Relaxed structures from a DFT study of Zn on Hf's site near the interface of amorphous HfO2 on amorphous InGaZn4O7

They can include metastable forms and reference structures, such as a clean host or a free molecule. Learned potentials proposed many of the starting structures, and made any amorphous part.

A periodic cell (Ga11Hf39In11O157Zn45, charge +1, net moment 1 μB), relaxed in HSE06:
263
Lattice="11 0 0 0 11 0 0 0 26.5684" pbc="T T T"
O 4.416 8.594 0.034
O 10.959 7.117 0.542
O 2.953 6.458 0.586
In 1.499 2.543 0.79
O 6.777 8.981 0.89
O 9.719 9.506 0.893
Zn 0.145 10.822 1.02
Zn 7.334 7.112 1.101
O 6.157 5.556 1.308
Zn 2.853 8.387 1.29
Zn 5.878 1.803 1.419
O 1.294 4.493 1.413
O 1.869 9.99 1.374
In 7.981 10.526 1.548
O 5.157 10.983 1.488
Zn 4.387 6.007 1.92
O 10.859 1.616 1.977
Zn 3.309 0.077 2.126
Zn 10.162 7.912 2.187
O 7.8 1.448 2.26
O 2.61 1.884 2.437
Zn 5.541 9.193 2.461
O 5.355 3.247 2.578
Ga 9.289 2.37 2.736
O 8.858 4.127 2.694
Zn 6.88 4.37 2.71
O 8.414 7.242 2.787
O 4.226 7.848 2.759
Zn 1.446 5.179 3.181
O 3.425 5.479 3.607
O 7.039 9.966 3.564
Zn 0.965 1.855 3.688
In 3.704 3.228 3.733
O 0.085 6.489 3.672
O 10.256 9.151 3.937
O 3.955 10.565 3.981
In 8.997 5.697 4.135
Zn 5.749 0.214 4.4
O 1.697 3.545 4.413
Ga 3.69 7.165 4.446
Zn 8.182 8.649 4.405
O 9.94 1.87 4.471
O 7.032 4.875 4.634
O 2.184 8.331 4.628
Zn 10.109 10.934 4.701
Ga 0.389 7.92 4.797
O 4.969 2.079 5.041
O 1.258 0.313 5.088
Ga 2.716 10.042 5.169
Zn 6.31 3.37 5.525
O 8.213 7.183 5.683
O 5.017 7.426 5.668
Zn 0.957 4.63 5.927
O 9.962 4.932 5.87
Zn 9.506 3.029 6.078
Zn 6.457 6.148 6.083
O 8.873 10.455 6.11
O 5.988 10.858 6.389
O 2.193 5.981 6.488
O 10.996 7.904 6.584
Ga 1.146 1.321 6.66
Zn 4.623 1.293 6.771
O 7.721 2.427 6.753
Zn 5.318 8.994 6.786
O 0.382 2.943 6.942
O 5.313 4.535 6.933
O 3.328 9.601 6.874
Ga 7.65 0.523 6.954
In 9.389 6.529 7.337
Zn 10.111 9.545 7.328
O 2.809 1.171 7.432
Zn 3.636 5.257 7.531
O 0.13 0.218 7.737
Zn 1.826 7.498 7.673
O 7.573 5.527 8.062
O 6.284 8.327 8.411
O 5.217 2.024 8.502
In 6.537 3.667 8.465
Ga 2.63 10.431 8.461
Zn 0.572 3.854 8.736
O 9.326 8.385 8.737
O 7.684 0.256 8.766
O 10.606 5.543 8.767
O 1.47 9.016 8.85
O 2.537 4.109 8.997
O 3.466 6.845 8.954
Zn 3.279 2.321 9.206
Ga 0.221 0.878 9.462
Zn 4.574 8.335 9.506
Zn 5.735 0.53 9.592
O 4.182 10.243 9.591
In 6.679 6.452 9.69
O 2.019 0.726 9.835
In 7.649 9.333 9.817
O 10.64 2.536 9.85
O 5.32 4.869 10.124
In 10.864 8.878 10.219
Zn 8.229 1.361 10.448
O 10.129 10.812 10.428
O 7.313 3.107 10.457
In 3.281 5.438 10.506
Ga 10.234 5.868 10.513
O 8.386 6.084 10.929
O 5.99 7.999 10.934
O 4.028 2.063 11.041
O 0.489 7.103 11.037
O 6.878 10.98 11.105
Zn 5.517 3.306 11.438
In 3.359 0.014 11.493
O 8.87 8.819 11.496
Zn 8.38 4.243 11.691
Zn 10.734 2.571 11.818
O 10.405 4.509 11.759
O 1.688 9.771 11.896
Zn 2.003 7.898 12.095
O 2.311 4.523 12.221
O 3.697 6.875 12.153
Zn 9.344 10.567 12.241
O 9.037 1.56 12.322
Zn 2.7 2.625 12.495
Zn 8.231 7.338 12.575
Ga 5.122 8.007 12.662
O 4.681 9.848 12.662
O 0.987 1.721 13.011
Zn 6.39 10.823 12.973
Zn 0.59 5.328 13.171
O 4.998 3.958 13.263
O 3.682 1.187 13.508
O 6.468 6.981 13.491
Zn 1.033 10.785 13.476
O 8.113 4.077 13.608
Zn 3.535 5.299 13.574
O 1.367 7.147 13.757
O 6.532 1.607 13.878
Ga 8.267 2.249 13.909
O 9.534 6.638 13.874
O 10.222 9.97 13.872
Zn 6.409 4.983 14.186
Zn 10.702 8.096 14.316
O 7.208 9.572 14.272
Zn 4.044 10.373 14.639
O 10.971 4.216 14.676
O 4.499 8.307 14.695
Hf 4.802 2.273 14.816
Zn 0.759 2.467 14.883
O 2.101 9.962 14.927
O 9.369 1.481 15.176
O 2.758 2.903 15.286
Hf 9.361 5.211 15.324
Hf 2.582 7.798 15.337
O 3.144 5.864 15.384
Hf 8.77 10.328 15.383
Hf 6.58 7.851 15.517
O 7.352 5.927 15.689
O 4.83 0.666 16.046
O 5.324 3.917 15.978
O 0.671 8.04 16.129
O 8.517 8.357 16.113
O 8.287 3.735 16.245
O 0.897 1.252 16.428
O 7.593 0.479 16.571
O 2.529 3.302 16.653
O 10.258 10.034 16.659
Hf 1.286 10.239 16.881
O 5.328 6.546 16.98
O 5.949 9.096 17.012
Hf 3.677 4.931 17.148
O 9.885 6.031 17.096
O 2.957 8.799 17.106
Hf 8.82 2.048 17.253
Hf 6.771 4.718 17.417
Hf 10.141 8.016 17.484
Hf 5.911 0.084 17.696
O 10.396 3.537 18.01
O 2.205 0.619 18.103
Hf 4.527 7.999 18.16
Hf 0.986 2.305 18.315
O 10.181 1.044 18.396
O 7.378 2.906 18.372
O 3.067 6.376 18.417
O 5.053 4.326 18.515
O 0.478 9.322 18.615
O 7.788 5.901 18.758
O 8.824 8.684 18.935
O 7.531 0.346 19.047
O 2.382 3.87 18.979
O 4.77 9.908 18.961
O 5.125 1.504 19.164
Hf 9.685 5.141 19.174
O 0.27 6.787 19.257
Hf 9.352 10.641 19.629
O 5.66 7.455 19.816
Hf 4.218 3.226 20.013
Hf 1.866 5.666 20.073
Hf 7.709 7.657 20.271
O 0.774 1.956 20.355
Hf 7.284 2.051 20.405
O 8.775 3.66 20.396
Hf 1.119 8.806 20.413
Hf 4.423 0.007 20.561
O 2.452 10.335 20.564
O 0.074 4.634 20.654
O 2.716 7.544 20.759
O 9.056 1.176 20.906
O 9.046 6.391 20.937
O 10.913 10.346 21.035
O 5.896 3.465 21.064
O 3.407 1.689 21.164
O 3.468 4.838 21.192
O 8.385 9.533 21.293
O 6.214 0.524 21.412
Hf 10.237 2.769 21.456
Hf 4.728 7.426 21.674
Hf 1.643 0.754 21.836
O 4.773 9.469 21.875
O 10.995 7.964 22.043
O 6.766 7.975 22.134
O 1.386 5.869 22.335
Hf 10.196 5.916 22.524
O 5.729 5.905 22.589
O 7.672 2.5 22.658
Hf 6.675 10.022 22.674
O 1.593 3.072 22.79
O 10.868 1.12 22.904
Hf 9.957 9.879 22.86
Hf 6.467 4.082 22.982
O 1.586 9.708 22.996
O 10.266 3.937 23.132
Hf 2.815 4.506 23.111
O 3.626 7.39 23.371
Hf 1.591 7.671 23.423
O 8.271 5.492 23.452
O 4.565 3.463 23.596
O 8.323 10.881 23.555
O 2.443 0.93 23.759
O 8.903 8.249 23.76
Hf 7.146 7.1 24.097
O 5.724 0.607 24.228
Hf 0.466 2.431 24.478
O 10.975 6.729 24.471
O 6.141 8.922 24.463
Hf 7.718 1.507 24.6
Hf 4.074 1.853 24.846
O 2.453 5.681 24.764
O 10.777 9.727 24.78
Zn 9.107 4.135 24.866
O 7.157 3.574 24.962
Hf 1.855 10.41 24.999
O 9.516 2.103 25.069
O 5.636 6.103 25.213
O 2.125 8.385 25.266
Hf 3.932 7.118 25.414
O 2.362 2.956 25.454
Hf 9.875 8.123 25.649
O 10.966 4.124 25.674
O 3.672 0.025 25.771
O 8.204 7.046 25.909
O 0.836 0.918 26.015
Hf 5.578 10.182 26.03
O 7.284 0.393 26.285
Zn 5.912 4.399 26.27
Hf 1.085 5.657 26.337
O 5.063 2.624 26.38

A periodic cell (Ga11Hf39In11O157Zn45), relaxed in HSE06:
263
Lattice="11 0 0 0 11 0 0 0 26.5684" pbc="T T T"
O 4.378 8.629 0.148
O 10.954 7.115 0.536
O 2.942 6.497 0.673
In 1.468 2.499 0.848
O 6.774 8.959 0.903
O 9.722 9.492 0.856
Zn 0.176 10.772 1.047
Zn 7.348 7.091 1.099
O 6.173 5.536 1.319
Zn 5.912 1.783 1.418
O 1.306 4.462 1.466
Zn 2.862 8.367 1.472
O 1.858 9.954 1.542
O 5.163 10.974 1.51
In 7.992 10.49 1.563
O 10.872 1.569 2.015
Zn 4.425 6.015 1.97
Zn 3.326 0.062 2.169
Zn 10.168 7.907 2.171
O 7.825 1.411 2.282
O 2.63 1.861 2.47
Zn 5.545 9.138 2.491
O 5.405 3.216 2.585
O 8.9 4.098 2.68
Zn 6.921 4.355 2.701
Ga 9.308 2.338 2.762
O 8.436 7.219 2.774
O 4.254 7.794 2.879
Zn 1.485 5.15 3.216
O 3.465 5.405 3.614
O 0.117 6.474 3.648
O 7.061 9.935 3.562
Zn 0.993 1.827 3.717
In 3.747 3.194 3.735
O 10.269 9.14 3.906
O 3.994 10.555 4.009
In 9.051 5.678 4.117
Zn 5.791 0.206 4.385
O 1.739 3.509 4.433
Zn 8.222 8.646 4.423
O 9.964 1.848 4.495
O 7.102 4.847 4.624
Ga 3.646 7.035 4.587
O 2.197 8.314 4.581
Zn 10.148 10.91 4.722
Ga 0.407 7.917 4.759
O 5.027 2.048 5.031
O 1.275 0.269 5.081
Ga 2.739 10.001 5.16
Zn 6.376 3.335 5.49
O 8.288 7.158 5.659
O 5.062 7.35 5.704
O 10.049 4.923 5.849
Zn 1.048 4.646 5.92
Zn 9.57 3.027 6.094
Zn 6.536 6.109 6.087
O 8.905 10.375 6.105
O 2.373 6.044 6.292
O 6.022 10.823 6.37
Ga 1.191 1.304 6.645
O 0.079 7.885 6.556
O 7.775 2.383 6.736
Zn 5.372 8.958 6.74
Zn 4.687 1.282 6.77
Ga 7.694 0.472 6.936
O 0.467 2.948 6.911
O 5.357 4.466 6.891
O 3.312 9.459 6.861
In 9.471 6.526 7.313
O 2.864 1.082 7.366
Zn 10.206 9.521 7.353
Zn 3.708 5.256 7.489
Zn 1.992 7.607 7.546
O 0.109 0.255 7.699
O 7.633 5.482 7.964
O 6.357 8.305 8.338
In 6.576 3.614 8.422
Ga 2.679 10.411 8.441
O 5.244 1.977 8.517
O 7.697 0.226 8.745
Zn 0.621 3.817 8.72
O 10.647 5.495 8.729
O 9.4 8.341 8.727
O 1.459 9.044 8.797
O 2.595 4.094 8.894
O 3.507 6.849 8.87
Zn 3.325 2.31 9.224
Ga 0.245 0.864 9.445
Zn 4.649 8.329 9.439
Zn 5.756 0.487 9.641
In 6.757 6.398 9.59
O 4.206 10.22 9.564
O 2.054 0.72 9.773
O 10.633 2.522 9.788
In 7.721 9.303 9.766
O 5.358 4.848 10.014
In 10.947 8.883 10.274
Zn 8.3 1.354 10.387
O 7.368 3.092 10.399
In 3.314 5.433 10.437
O 10.105 10.805 10.366
Ga 10.274 5.835 10.47
O 6.103 7.926 10.821
O 8.427 6.042 10.889
O 0.521 7.05 11.021
O 4.052 2.071 11.065
O 6.962 10.96 11.116
Zn 5.568 3.303 11.363
O 8.919 8.792 11.461
In 3.261 10.998 11.517
Zn 8.444 4.192 11.657
O 10.442 4.472 11.724
Zn 10.833 2.539 11.777
O 1.597 9.668 11.817
O 2.301 4.57 12.08
O 3.736 6.828 12.074
Zn 2.075 7.838 12.059
Zn 9.263 10.586 12.175
O 9.097 1.602 12.287
O 4.661 9.683 12.429
Zn 2.718 2.623 12.521
Zn 8.242 7.328 12.514
Ga 5.167 7.94 12.472
O 1.172 1.483 12.593
Zn 6.207 10.844 12.928
Zn 0.635 5.346 13.077
O 5.207 4.009 13.16
Zn 0.957 10.774 13.423
O 3.938 0.882 13.462
O 6.465 7.047 13.455
O 8.219 4.11 13.602
Zn 3.531 5.061 13.59
O 1.339 7.182 13.73
O 6.59 1.627 13.83
O 10.133 9.994 13.823
Ga 8.313 2.271 13.859
O 9.475 6.686 13.893
Zn 6.506 5.072 14.062
Zn 10.676 8.138 14.246
O 7.074 9.628 14.281
O 3.014 3.184 14.411
Hf 4.838 2.291 14.707
O 0.016 4.352 14.686
Zn 4.018 10.361 14.705
O 4.429 8.385 14.764
O 2.012 9.956 14.901
O 9.301 1.483 15.196
Hf 9.337 5.252 15.323
O 3.123 5.885 15.35
Hf 2.538 7.789 15.3
Hf 8.66 10.379 15.319
Zn 1.364 3.207 15.367
Hf 6.47 7.888 15.504
O 7.284 5.949 15.662
O 5.225 3.889 16.007
O 4.754 0.782 16.098
O 0.601 8.059 16.118
O 8.412 8.414 16.102
O 8.255 3.786 16.259
O 1.127 1.265 16.52
O 7.523 0.486 16.58
O 10.201 10.078 16.558
Hf 1.2 10.145 16.824
O 5.282 6.573 16.988
O 5.861 9.124 17.025
O 2.014 3.681 17.111
Hf 3.576 4.908 17.094
O 9.814 6.091 17.129
O 2.847 8.791 17.129
Hf 8.755 2.059 17.205
Hf 6.668 4.71 17.388
Hf 9.991 8.075 17.412
Hf 5.827 0.113 17.692
O 1.994 0.912 17.672
O 10.272 3.611 18.1
Hf 4.446 7.989 18.174
O 7.26 2.858 18.318
O 10.133 1.088 18.353
O 3.024 6.317 18.443
Hf 0.879 2.527 18.511
O 4.92 4.285 18.523
O 0.321 9.399 18.593
O 7.676 5.876 18.764
O 8.748 8.692 18.922
O 4.649 9.938 18.94
O 7.451 0.293 19.043
O 5.064 1.527 19.233
Hf 9.544 5.187 19.251
O 0.295 6.875 19.4
O 2.24 3.792 19.547
Hf 9.319 10.653 19.587
O 5.602 7.489 19.825
Hf 4.176 3.275 20.116
Hf 1.823 5.703 20.193
Hf 7.181 2.01 20.323
Hf 7.633 7.725 20.308
O 8.629 3.661 20.373
Hf 1.024 8.781 20.369
O 2.332 10.395 20.437
O 0.58 1.998 20.485
Hf 4.332 10.984 20.578
O 10.894 4.707 20.787
O 2.672 7.634 20.771
O 8.942 1.14 20.871
O 8.948 6.439 20.969
O 10.835 10.344 21.042
O 5.887 3.424 21.143
O 3.328 1.673 21.201
O 3.649 5.137 21.238
O 8.317 9.526 21.284
O 6.135 0.534 21.441
Hf 9.983 2.758 21.582
Hf 4.675 7.34 21.673
Hf 1.554 0.743 21.808
O 4.67 9.448 21.888
O 10.938 7.996 22.063
O 6.674 8.003 22.165
O 1.393 5.928 22.347
Hf 10.197 5.914 22.516
O 7.869 2.549 22.68
O 5.787 5.892 22.672
Hf 6.54 10.056 22.733
Hf 9.848 9.849 22.835
O 10.839 1.189 22.927
O 1.652 9.751 22.94
O 1.764 3.299 22.981
Hf 6.555 4.069 22.998
O 10.304 3.946 23.217
Hf 2.988 4.721 23.176
O 3.576 7.231 23.378
Hf 1.559 7.743 23.408
O 8.282 5.485 23.47
O 8.26 10.871 23.562
O 4.633 3.499 23.65
O 2.343 1.018 23.764
O 8.835 8.25 23.769
Hf 7.094 7.083 24.1
O 5.723 0.589 24.228
Hf 0.554 2.487 24.476
O 10.985 6.742 24.461
O 6.036 8.888 24.511
Hf 7.765 1.498 24.661
O 10.791 9.662 24.695
Hf 4.053 1.889 24.851
Zn 9.142 4.123 24.916
O 2.486 5.654 24.908
O 7.185 3.565 24.985
Hf 1.836 10.45 24.956
O 9.549 2.088 25.104
O 2.169 8.435 25.226
O 5.592 6.129 25.272
Hf 3.899 7.172 25.491
O 2.396 2.892 25.603
Hf 9.862 8.096 25.63
O 3.654 0.025 25.733
O 10.99 4.106 25.744
O 8.2 7.01 25.903
O 0.822 0.867 26.04
Hf 5.548 10.184 26.071
O 7.282 0.378 26.31
Zn 5.898 4.397 26.266
O 5.109 2.592 26.369
Hf 1.097 5.633 26.415

A periodic cell (Ga11Hf39In11O157Zn45), relaxed in HSE06:
263
Lattice="11 0 0 0 11 0 0 0 26.5684" pbc="T T T"
O 4.429 8.608 0.074
O 2.97 6.48 0.602
O 10.982 7.115 0.558
In 1.498 2.541 0.805
O 6.801 8.979 0.89
O 9.733 9.502 0.908
Zn 0.164 10.812 1.013
Zn 7.346 7.106 1.094
O 6.165 5.553 1.312
Zn 2.857 8.394 1.311
Zn 5.898 1.801 1.413
O 1.326 4.497 1.429
O 1.867 9.983 1.454
O 5.166 10.984 1.5
In 8 10.526 1.554
Zn 4.401 6.017 1.925
O 10.865 1.616 1.986
Zn 3.321 0.081 2.141
Zn 10.174 7.919 2.189
O 7.81 1.445 2.279
Zn 5.554 9.187 2.445
O 2.616 1.886 2.454
O 5.369 3.239 2.585
Ga 9.298 2.372 2.741
O 8.865 4.129 2.701
Zn 6.887 4.371 2.709
O 8.424 7.245 2.786
O 4.245 7.849 2.783
Zn 1.459 5.189 3.189
O 3.438 5.481 3.616
O 7.043 9.967 3.563
Zn 0.973 1.86 3.692
In 3.711 3.234 3.731
O 0.093 6.493 3.682
O 10.257 9.156 3.944
O 3.959 10.577 4.001
In 9 5.705 4.135
Zn 5.755 0.216 4.394
O 1.704 3.551 4.423
Zn 8.19 8.658 4.402
O 9.947 1.878 4.479
Ga 3.695 7.166 4.461
O 7.034 4.888 4.635
O 2.188 8.337 4.63
Zn 10.113 10.941 4.702
Ga 0.394 7.928 4.801
O 4.975 2.085 5.038
O 1.254 0.317 5.088
Ga 2.712 10.048 5.174
Zn 6.314 3.378 5.516
O 8.215 7.197 5.678
O 5.013 7.426 5.693
Zn 0.956 4.647 5.923
O 9.959 4.945 5.872
Zn 9.505 3.042 6.079
Zn 6.463 6.155 6.094
O 8.866 10.464 6.105
O 5.982 10.863 6.389
O 2.191 6.008 6.471
O 10.997 7.924 6.587
Ga 1.141 1.337 6.653
O 7.718 2.438 6.741
Zn 4.619 1.304 6.762
Zn 5.304 9.004 6.798
Ga 7.644 0.536 6.944
O 0.382 2.962 6.935
O 5.294 4.536 6.918
O 3.31 9.598 6.883
In 9.382 6.553 7.333
Zn 10.107 9.564 7.331
O 2.804 1.178 7.42
Zn 3.628 5.281 7.519
O 0.117 0.242 7.726
Zn 1.834 7.533 7.665
O 7.544 5.559 8.037
O 6.268 8.352 8.426
O 5.2 2.036 8.492
In 6.505 3.694 8.463
Ga 2.617 10.45 8.466
Zn 0.567 3.881 8.729
O 9.314 8.401 8.732
O 7.678 0.276 8.754
O 10.596 5.567 8.753
O 3.458 6.876 8.941
O 1.454 9.04 8.855
O 2.532 4.135 8.974
Zn 3.265 2.344 9.198
Ga 0.209 0.904 9.453
Zn 4.561 8.361 9.54
Zn 5.705 0.548 9.591
O 4.158 10.263 9.599
In 6.657 6.483 9.679
O 2.007 0.757 9.824
O 10.64 2.566 9.831
In 7.639 9.357 9.821
O 5.301 4.897 10.107
In 10.848 8.898 10.223
Zn 8.192 1.388 10.406
O 7.28 3.14 10.429
O 10.122 10.826 10.404
In 3.263 5.467 10.492
Ga 10.216 5.905 10.495
O 8.368 6.129 10.901
O 4.008 2.097 11.033
O 0.484 7.125 11.03
O 5.984 8.018 10.956
O 6.848 10.992 11.081
Zn 5.496 3.337 11.446
In 3.331 0.056 11.508
O 8.854 8.854 11.493
Zn 8.354 4.287 11.654
O 10.377 4.543 11.729
Zn 10.716 2.611 11.804
O 1.663 9.825 11.918
O 3.687 6.907 12.119
Zn 2.013 7.959 12.079
O 9.009 1.598 12.224
O 2.28 4.564 12.19
Zn 9.359 10.614 12.227
Zn 2.675 2.672 12.484
Zn 8.19 7.377 12.572
Ga 5.099 8.03 12.694
O 4.649 9.871 12.654
O 0.962 1.779 13.011
Zn 6.368 10.809 12.952
Zn 0.561 5.401 13.128
O 4.935 3.988 13.25
O 3.62 1.206 13.499
O 8.054 4.091 13.55
O 6.438 6.977 13.515
Zn 1.015 10.841 13.521
Zn 3.496 5.358 13.552
O 1.388 7.198 13.724
O 6.454 1.629 13.764
Ga 8.184 2.262 13.798
O 9.515 6.664 13.829
O 10.219 9.959 13.835
Zn 6.374 4.97 14.205
Zn 10.706 8.107 14.277
O 7.161 9.561 14.258
O 10.97 4.309 14.636
O 4.451 8.331 14.671
Zn 4.03 10.378 14.664
Hf 4.773 2.269 14.793
Zn 0.764 2.572 14.881
O 9.248 1.362 14.961
O 2.068 10.075 15.011
Hf 9.359 5.272 15.325
Hf 8.743 10.276 15.345
O 2.749 2.846 15.361
O 3.089 5.865 15.372
Hf 2.542 7.819 15.378
Hf 6.546 7.801 15.553
O 7.337 5.869 15.728
O 5.361 3.908 15.939
O 4.901 0.674 16.008
O 0.631 7.965 16.081
O 8.505 8.31 16.097
O 8.421 3.671 16.157
O 0.377 1.561 16.462
O 10.259 10.04 16.627
O 7.745 0.424 16.67
O 2.578 3.295 16.719
O 5.224 6.634 16.88
Hf 9.189 1.979 17.028
O 5.962 9.11 17.011
Hf 1.27 10.404 16.963
Hf 3.734 4.976 17.126
O 9.886 6.035 17.114
O 2.909 8.826 17.13
Hf 6.873 4.489 17.415
Hf 10.155 8.028 17.458
Hf 5.99 0.091 17.698
O 10.418 3.554 18.087
O 2.152 0.659 18.15
Hf 4.504 8.04 18.159
O 7.515 2.717 18.253
Hf 1.054 2.298 18.358
O 3.097 6.362 18.428
O 10.178 0.995 18.528
O 5.105 4.282 18.476
O 0.482 9.316 18.597
O 7.768 5.751 18.719
O 8.836 8.624 18.942
O 4.746 9.947 18.924
O 2.398 3.871 19.055
O 7.434 0.148 19.166
O 5.191 1.53 19.177
Hf 9.679 5.117 19.176
O 0.313 6.787 19.286
Hf 9.319 10.593 19.645
O 5.671 7.461 19.803
Hf 4.242 3.239 20.015
Hf 1.873 5.665 20.097
Hf 7.272 1.997 20.298
Hf 7.705 7.669 20.301
O 0.72 2.006 20.444
O 8.727 3.626 20.378
Hf 1.118 8.797 20.403
Hf 4.418 0.008 20.545
O 2.457 10.309 20.629
O 0.015 4.67 20.74
O 2.729 7.552 20.747
O 8.989 1.115 20.93
O 9.013 6.374 20.933
O 10.904 10.326 21.045
O 3.391 1.702 21.114
O 5.939 3.428 21.062
O 3.557 4.903 21.186
O 8.387 9.485 21.327
O 6.173 0.555 21.465
Hf 10.117 2.723 21.498
Hf 4.734 7.396 21.662
Hf 1.63 0.769 21.811
O 4.782 9.449 21.845
O 10.995 7.932 22.043
O 6.752 7.967 22.156
O 1.437 5.874 22.334
Hf 10.24 5.872 22.466
O 5.756 5.883 22.614
O 7.81 2.522 22.693
Hf 6.655 10.037 22.69
O 10.886 1.13 22.932
O 1.714 3.133 22.879
Hf 9.966 9.855 22.878
Hf 6.538 4.059 22.957
O 1.537 9.694 23.015
Hf 2.925 4.566 23.119
O 10.315 3.91 23.168
O 8.306 5.482 23.438
O 3.635 7.363 23.365
Hf 1.594 7.667 23.429
O 4.632 3.449 23.604
O 8.333 10.869 23.566
O 2.469 0.919 23.736
O 8.905 8.246 23.787
Hf 7.158 7.08 24.091
O 5.752 0.59 24.244
Hf 0.516 2.459 24.476
O 0.01 6.72 24.487
O 6.124 8.904 24.479
Hf 7.771 1.507 24.615
Hf 4.088 1.853 24.843
O 2.5 5.676 24.798
O 10.775 9.717 24.811
Zn 9.139 4.135 24.871
O 7.187 3.578 24.969
Hf 1.857 10.418 24.979
O 9.553 2.101 25.104
O 5.645 6.116 25.234
O 2.158 8.4 25.263
Hf 3.954 7.148 25.424
O 2.399 2.922 25.51
O 0.002 4.12 25.706
Hf 9.888 8.099 25.652
O 3.682 0.017 25.765
O 8.221 7.011 25.915
O 0.855 0.905 26.024
Hf 5.593 10.188 26.032
O 7.299 0.398 26.305
Zn 5.926 4.397 26.255
Hf 1.114 5.661 26.348
O 5.093 2.615 26.377
